Relaxed structures from a DFT study of the gas-phase reaction Hf(CH3O)3Cp + C6H5OH → Hf(OC6H5)(CH3O)2Cp + CH3OH; second reactant: a molecular model of a phenolic hydroxyl, surface modeled: an oxidised carbon mask, or a resist

They can include metastable forms and fragments. Learned potentials proposed many of the starting structures.

A free molecule (13 C, 16 H, 1 Hf and 3 O atoms, singlet), relaxed in ωB97X-D3(BJ):
33
pbc="F F F"
Hf -0.998 -0.743 -0.117
C -1.939 -2.797 2.273
H -2.463 -2.107 2.962
H -2.651 -3.587 1.975
H -1.113 -3.274 2.831
O -1.454 -2.122 1.157
C -2.221 -1.458 -3.085
H -2.923 -2.31 -3.123
H -2.789 -0.537 -3.316
H -1.466 -1.601 -3.879
O -1.612 -1.377 -1.836
C -2.003 0.874 1.52
H -2.27 0.495 2.506
C -2.838 0.866 0.371
H -3.864 0.497 0.325
C -2.104 1.432 -0.706
H -2.463 1.556 -1.728
C -0.814 1.763 -0.231
H 0.006 2.182 -0.816
C -0.751 1.417 1.147
H 0.125 1.53 1.787
O 0.979 -0.767 -0.226
C 2.086 -0.011 -0.116
C 2.597 0.665 -1.235
H 2.088 0.549 -2.196
C 3.737 1.459 -1.113
H 4.126 1.981 -1.993
C 4.384 1.592 0.119
H 5.277 2.216 0.21
C 3.878 0.915 1.231
H 4.377 1.006 2.2
C 2.738 0.117 1.12
H 2.338 -0.422 1.983

The products' complex (14 C, 20 H, 1 Hf and 4 O atoms, singlet), relaxed in ωB97X-D3(BJ):
39
pbc="F F F"
Hf 0.604 0.793 -0.44
C -0.104 2.141 2.398
H 0.331 1.892 3.384
H -1.159 1.807 2.405
H -0.099 3.243 2.3
O 0.628 1.538 1.377
C 2.919 -0.447 1.637
H 3.946 -0.832 1.737
H 2.724 0.341 2.38
H 2.206 -1.269 1.784
O 2.701 0.037 0.312
C 2.356 2.417 -2.631
H 3.362 2.185 -3.029
H 2.342 3.49 -2.363
H 1.634 2.269 -3.457
O 2.068 1.613 -1.529
C -0.774 2.417 -1.798
H -0.286 3.322 -2.159
C -0.828 1.165 -2.474
H -0.393 0.942 -3.449
C -1.547 0.262 -1.659
H -1.744 -0.787 -1.877
C -1.909 0.936 -0.467
H -2.45 0.496 0.372
C -1.445 2.275 -0.566
H -1.562 3.051 0.189
O 0.463 -1.216 -0.243
H 3.296 0.76 0.073
C -0.454 -2.093 0.185
C -0.799 -3.206 -0.603
H -0.3 -3.338 -1.566
C -1.755 -4.116 -0.152
H -2.013 -4.976 -0.778
C -2.383 -3.941 1.084
H -3.131 -4.658 1.432
C -2.038 -2.84 1.872
H -2.518 -2.691 2.844
C -1.084 -1.922 1.431
H -0.805 -1.06 2.045

The reactants' complex (14 C, 20 H, 1 Hf and 4 O atoms, singlet), relaxed in ωB97X-D3(BJ):
39
pbc="F F F"
Hf 0.354 -0.833 -1.019
C -0.357 -2.56 1.644
H -0.572 -3.624 1.44
H -1.308 -2.052 1.891
H 0.295 -2.51 2.534
O 0.266 -1.963 0.548
C 3.248 0.084 -0.629
H 3.571 -0.058 0.419
H 3.451 -0.851 -1.181
H 3.865 0.885 -1.073
O 1.88 0.435 -0.688
C 1.181 -2.641 -3.607
H 2.133 -2.402 -4.114
H 0.354 -2.345 -4.279
H 1.134 -3.736 -3.466
O 1.099 -1.982 -2.382
C -1.049 0.49 -2.615
H -0.586 0.824 -3.544
C -1.734 -0.739 -2.417
H -1.883 -1.517 -3.166
C -2.163 -0.787 -1.068
H -2.7 -1.611 -0.595
C -1.749 0.412 -0.429
H -1.912 0.676 0.617
C -1.066 1.203 -1.388
H -0.606 2.174 -1.201
O 1.177 2.737 0.52
H 1.579 1.943 0.092
C 0.336 2.317 1.502
C -0.755 3.133 1.833
H -0.882 4.079 1.3
C -1.659 2.726 2.812
H -2.51 3.368 3.057
C -1.492 1.505 3.474
H -2.204 1.189 4.241
C -0.395 0.704 3.154
H -0.241 -0.245 3.675
C 0.519 1.1 2.175
H 1.377 0.47 1.932
